Relaxed surfaces of WPt4 (I4/m)

Miller indices refer to the conventional cell with roughly a = 6.2 Å, c = 3.9 Å. A slab's termination, or an adsorbate's site, needn't be the most stable one. Unless it was free, the lattice is the bulk crystal's, which may come from another functional.

A (121) slab (24 Pt and 6 W atoms), relaxed in r2SCAN:
30
Lattice="4.8279 0 0 2.3655 6.9403 0 0 0 26.1636" pbc="T T F"
Pt 3.25 0.001 7.392
Pt 0.796 1.4 7.427
Pt 3.225 2.871 7.379
Pt 3.124 5.585 7.37
W 5.605 4.179 7.608
W 4.814 0.016 9.626
Pt 4.796 5.584 9.634
Pt 2.392 1.364 9.726
Pt 4.85 2.752 9.703
Pt 2.368 4.188 9.684
Pt 4.01 1.376 11.906
Pt 6.422 5.501 11.94
Pt 3.916 6.931 11.942
W 1.574 2.746 11.976
Pt 3.966 4.116 11.984
Pt 0.815 1.33 14.222
Pt 3.137 2.759 14.224
Pt 5.593 4.145 14.18
W 3.157 5.515 14.188
Pt 5.549 6.885 14.258
Pt 7.167 6.896 16.438
W 2.379 1.305 16.538
Pt 4.763 2.677 16.53
Pt 2.363 4.073 16.479
Pt 4.709 5.508 16.461
W 3.954 4.081 18.556
Pt 3.935 6.861 18.737
Pt 3.944 1.319 18.771
Pt 1.607 2.676 18.793
Pt 6.334 5.39 18.785

A (301) slab (24 Pt and 6 W atoms), relaxed in r2SCAN:
30
Lattice="6.2453 0 0 3.1226 6.6342 0 0 0 25.3269" pbc="T T F"
Pt 3.629 2.2 7.5
Pt 8.044 4.332 7.817
Pt 1.213 1.76 8.427
W 6.247 6.366 8.354
Pt 5.551 3.806 8.698
Pt 3.789 5.772 9.051
Pt 5.05 1.141 9.532
W 3.123 3.197 9.858
Pt 7.589 5.224 10.299
Pt 2.464 0.61 10.631
Pt 6.884 2.601 11.088
Pt 4.936 4.625 11.372
W 6.23 0.004 11.781
Pt 4.398 2.036 12.08
Pt 2.49 4.047 12.456
Pt 6.878 6.03 12.871
Pt 1.847 1.407 13.247
W 6.261 3.439 13.546
Pt 4.432 5.452 13.955
Pt 5.607 0.842 14.239
Pt 3.781 2.833 14.696
Pt 8.025 4.853 15.028
W 3.122 0.246 15.468
Pt 1.195 2.302 15.795
Pt 5.579 4.305 16.276
Pt 3.817 6.271 16.629
Pt 5.033 1.683 16.9
W 3.121 3.711 16.973
Pt 7.569 5.745 17.51
Pt 2.616 1.243 17.827

A (110) slab (16 Pt and 4 W atoms), relaxed in r2SCAN:
20
Lattice="3.9022 0 0 1.9511 4.4161 0 0 0 31.4939" pbc="T T F"
Pt 3.902 0.837 7.526
Pt 1.951 2.713 8.299
W 1.951 0.028 9.122
Pt 3.902 1.809 10.016
Pt 1.951 3.595 10.903
Pt 1.951 0.849 11.776
Pt 3.902 2.665 12.686
W 3.902 0.005 13.55
Pt 1.951 1.746 14.369
Pt 3.902 3.573 15.28
Pt 3.902 0.843 16.214
Pt 1.951 2.67 17.125
W 3.902 4.411 17.944
Pt 3.902 1.751 18.808
Pt 1.951 3.567 19.718
Pt 1.951 0.821 20.59
Pt 3.902 2.607 21.478
W 1.951 4.388 22.372
Pt 1.951 1.703 23.195
Pt 3.902 3.579 23.968

A (231) slab (28 Pt and 7 W atoms), relaxed in r2SCAN:
35
Lattice="4.8279 0 0 -0.8853 9.9563 0 0 0 25.4953" pbc="T T F"
Pt 4.134 2.899 7.477
Pt 1.613 1.642 7.753
W 4.023 0.369 8.247
Pt 0.784 8.947 8.298
Pt 3.175 7.6 8.667
Pt 0.79 6.23 8.949
Pt 3.126 4.89 9.216
W 0.793 3.564 9.545
Pt 3.207 2.234 9.912
Pt 0.787 0.847 10.259
Pt 2.374 9.419 10.586
Pt -0.086 8.069 10.919
W 2.335 6.721 11.123
Pt -0.044 5.398 11.424
Pt 2.356 4.084 11.797
Pt 0.048 2.698 12.11
Pt 2.412 1.363 12.477
W 0 0 12.748
Pt 1.53 8.593 13.018
Pt 3.895 7.258 13.385
Pt 1.587 5.873 13.698
Pt 3.987 4.558 14.072
W 1.608 3.235 14.372
Pt 4.029 1.888 14.577
Pt 1.568 0.537 14.909
Pt 3.156 9.11 15.236
Pt 0.735 7.722 15.584
W 3.149 6.393 15.951
Pt 0.817 5.066 16.28
Pt 3.153 3.727 16.547
Pt 0.768 2.356 16.828
Pt 3.158 1.009 17.197
W -0.081 9.587 17.248
Pt 2.329 8.314 17.742
Pt -0.192 7.058 18.019

A (141) slab (32 Pt and 8 W atoms), relaxed in r2SCAN:
40
Lattice="7.3323 0 0 0.4554 7.35 0 0 0 26.2428" pbc="T T F"
Pt 0.888 2.133 7.525
Pt 6.695 4.219 7.965
W 5.743 1.813 8.483
Pt 5.246 6.469 8.548
Pt 4.057 3.91 8.735
Pt 3.192 1.339 8.834
Pt 2.642 6.123 9.298
W 1.544 3.592 9.571
Pt 0.525 0.992 9.902
Pt 7.346 5.778 10.155
Pt 6.249 3.287 10.489
Pt 5.274 0.615 10.757
W 4.634 5.477 10.979
Pt 3.614 2.908 11.268
Pt 2.607 0.321 11.641
Pt 2.062 5.144 11.81
Pt 1.064 2.548 12.1
W 0.46 7.349 12.429
Pt 6.742 4.839 12.73
Pt 5.738 2.222 13.024
Pt 5.164 7.007 13.218
Pt 4.161 4.389 13.513
W 3.111 1.88 13.814
Pt 2.506 6.681 14.142
Pt 1.508 4.085 14.433
Pt 0.508 1.558 14.602
Pt 7.289 6.321 14.975
W 6.269 3.752 15.264
Pt 5.173 1.263 15.486
Pt 4.654 5.941 15.754
Pt 3.557 3.451 16.088
Pt 2.59 0.887 16.341
W 2.026 5.637 16.672
Pt 0.929 3.106 16.945
Pt 7.255 0.539 17.409
Pt 6.846 5.318 17.508
Pt 5.657 2.759 17.695
W 4.704 0.066 17.76
Pt 4.208 5.009 18.278
Pt 2.682 7.095 18.718

A (132) slab (32 Pt and 8 W atoms), relaxed in r2SCAN:
40
Lattice="4.8279 0 0 -1.6739 11.3564 0 0 0 25.5586" pbc="T T F"
Pt 0.733 1.974 7.454
Pt 3.213 3.341 7.713
W 0.773 4.528 8.158
Pt 3.105 5.974 8.19
Pt 0.78 7.269 8.483
Pt 3.171 8.621 8.765
Pt 0.771 9.99 8.983
Pt 2.451 1.249 9.407
W -1.661 11.33 9.409
Pt 0.03 2.658 9.913
Pt 2.36 4.079 10.189
Pt -0.044 5.488 10.413
W 2.348 6.836 10.665
Pt -0.089 8.156 11.04
Pt 2.378 9.515 11.262
Pt -0.102 10.945 11.514
Pt 3.992 0.903 11.758
W 1.583 2.262 12.097
Pt 3.979 3.569 12.407
Pt 1.611 4.947 12.644
Pt -0.919 6.34 12.915
Pt 1.541 7.718 13.152
W -0.891 9.026 13.461
Pt 1.527 10.385 13.801
Pt 0.793 0.343 14.045
Pt 3.141 1.773 14.296
Pt 0.78 3.132 14.519
W 3.171 4.451 14.894
Pt 0.735 5.799 15.146
Pt 3.16 7.208 15.369
Pt 0.661 8.629 15.645
W 0.679 11.314 16.15
Pt 3.069 10.039 16.151
Pt -0.08 1.297 16.576
Pt 2.349 2.667 16.794
Pt -0.088 4.018 17.075
Pt 2.415 5.314 17.369
W -0.081 6.759 17.4
Pt 2.306 7.946 17.846
Pt -0.041 9.314 18.105

A (411) slab (32 Pt and 8 W atoms), relaxed in r2SCAN:
40
Lattice="7.3323 0 0 -0.4554 7.35 0 0 0 26.8241" pbc="T T F"
Pt 6.838 3 7.566
Pt 4.17 2.383 8.078
W 1.563 1.768 8.763
Pt 3.701 4.966 8.842
Pt 6.252 0.958 9.051
Pt 1.019 4.249 9.388
Pt 3.603 0.157 9.489
W 5.754 3.583 9.918
Pt 0.612 6.89 10.056
Pt 3.139 2.871 10.502
Pt 5.33 6.186 10.655
Pt 0.483 2.097 11.061
W 2.655 5.476 11.247
Pt 5.251 1.486 11.656
Pt 0.035 4.835 11.835
Pt 2.596 0.678 12.151
Pt 4.729 4.071 12.373
W 6.87 7.328 12.713
Pt 2.147 3.338 13.051
Pt 4.271 6.664 13.197
Pt 6.824 2.565 13.627
Pt 1.615 5.891 13.773
W 4.224 1.9 14.112
Pt 6.365 5.158 14.451
Pt 1.621 1.201 14.673
Pt 3.727 4.393 14.989
Pt 6.298 0.393 15.168
W 1.107 3.753 15.577
Pt 3.279 7.132 15.764
Pt 5.765 3.042 16.169
Pt 0.623 6.357 16.322
Pt 3.149 2.339 16.768
W 5.34 5.646 16.906
Pt 0.614 1.722 17.336
Pt 2.743 4.979 17.436
Pt 5.298 0.921 17.773
Pt 0.061 4.262 17.982
W 2.655 0.111 18.062
Pt -0.408 6.846 18.746
Pt 4.256 6.228 19.258

A (112) slab (24 Pt and 6 W atoms), relaxed in r2SCAN:
30
Lattice="4.8279 0 0 0 8.8321 0 0 0 25.0802" pbc="T T F"
Pt 4.063 8.06 7.575
Pt 4.755 1.834 7.789
W 0.727 4.377 8.338
Pt 1.605 6.977 8.38
Pt 2.325 0.89 8.805
Pt 3.113 3.569 8.915
Pt 4.069 6.109 9.477
W 0.041 0.009 9.845
Pt 0.735 2.682 10.239
Pt 1.664 5.263 10.573
Pt 2.453 7.985 10.946
Pt 3.264 1.746 11.303
W 4.047 4.425 11.699
Pt 4.814 7.077 11.98
Pt 0.806 0.84 12.361
Pt 1.656 3.576 12.719
Pt 2.476 6.171 13.1
W 3.243 8.823 13.381
Pt 4.026 2.67 13.777
Pt 0.009 5.263 14.134
Pt 0.799 7.985 14.507
Pt 1.727 1.734 14.841
W 2.421 4.407 15.235
Pt 3.222 7.139 15.604
Pt 4.178 0.847 16.166
Pt 0.138 3.526 16.275
W 1.735 0.039 16.742
Pt 0.857 6.272 16.7
Pt 2.535 2.582 17.291
Pt 3.227 5.188 17.505

A (001) slab (24 Pt and 6 W atoms), relaxed in r2SCAN:
30
Lattice="6.2453 0 0 0 6.2453 0 0 0 24.4955" pbc="T T F"
Pt 2.414 1.242 7.386
Pt 5.003 2.414 7.386
Pt 1.242 3.831 7.386
Pt 3.831 5.003 7.386
W 0 0 7.611
W 3.123 3.123 9.215
Pt 4.392 0.618 9.326
Pt 0.618 1.853 9.326
Pt 5.627 4.392 9.326
Pt 1.853 5.627 9.326
W 0 0 11.323
Pt 2.473 1.296 11.264
Pt 4.949 2.473 11.264
Pt 1.296 3.772 11.264
Pt 3.772 4.949 11.264
Pt 4.419 0.65 13.231
Pt 0.65 1.827 13.231
W 3.123 3.123 13.173
Pt 5.596 4.419 13.231
Pt 1.827 5.596 13.231
Pt 2.504 1.269 15.17
Pt 4.976 2.504 15.17
Pt 1.269 3.741 15.17
Pt 3.741 4.976 15.17
W 0 0 15.281
W 3.123 3.123 16.884
Pt 4.365 0.708 17.109
Pt 0.708 1.881 17.109
Pt 5.537 4.365 17.109
Pt 1.881 5.537 17.109

A (310) slab (24 Pt and 6 W atoms), relaxed in r2SCAN:
30
Lattice="3.9022 0 0 1.9511 9.8746 0 0 0 24.6742" pbc="T T F"
Pt 3.902 3.969 7.446
Pt 1.951 6.117 7.388
Pt 1.951 9.685 7.375
Pt 1.951 1.962 7.48
W 3.902 7.913 7.61
W 1.951 3.945 9.268
Pt 3.902 5.897 9.344
Pt 3.902 1.96 9.357
Pt 1.951 7.939 9.416
Pt 3.902 9.838 9.445
Pt 1.951 1.967 11.288
Pt 3.902 3.966 11.283
W 3.902 0.041 11.399
Pt 1.951 5.86 11.395
Pt 3.902 7.92 11.403
Pt 1.951 0.065 13.279
W 3.902 5.884 13.275
Pt 1.951 7.879 13.271
Pt 3.902 1.959 13.391
Pt 1.951 3.958 13.386
Pt 1.951 5.962 15.229
Pt 3.902 0.027 15.33
Pt 3.902 3.964 15.317
Pt 3.902 7.86 15.258
W 1.951 1.979 15.406
W 1.951 7.886 17.064
Pt 3.902 1.956 17.229
Pt 1.951 3.963 17.194
Pt 3.902 6.114 17.299
Pt 3.902 9.683 17.286

A (210) slab (32 Pt and 8 W atoms), relaxed in r2SCAN:
40
Lattice="3.9022 0 0 0 13.9648 0 0 0 25.5819" pbc="T T F"
Pt 0 12.913 7.512
Pt 1.951 1.079 7.658
W 0 2.806 8.133
Pt 1.951 4.579 8.103
Pt 0 6.699 8.569
Pt 1.951 8.658 8.788
Pt 0 10.689 9.001
W 1.951 12.562 9.263
Pt 0 0.598 9.606
Pt 1.951 2.591 9.925
Pt 0 4.455 10.211
Pt 1.951 6.424 10.423
W 0 8.43 10.616
Pt 1.951 10.337 10.912
Pt 0 12.302 11.229
Pt 1.951 0.199 11.562
Pt 0 2.276 11.88
W 1.951 4.234 12.153
Pt 0 6.177 12.336
Pt 1.951 8.162 12.591
Pt 0 9.992 12.991
Pt 1.951 11.977 13.246
W 0 13.92 13.428
Pt 1.951 1.914 13.701
Pt 0 3.99 14.02
Pt 1.951 5.852 14.353
Pt 0 7.817 14.67
W 1.951 9.725 14.966
Pt 0 11.731 15.158
Pt 1.951 13.7 15.371
Pt 0 1.599 15.656
Pt 1.951 3.591 15.976
W 0 5.592 16.319
Pt 1.951 7.466 16.581
Pt 0 9.497 16.793
Pt 1.951 11.455 17.013
W 1.951 1.383 17.448
Pt 0 13.575 17.479
Pt 0 3.11 17.924
Pt 1.951 5.241 18.07
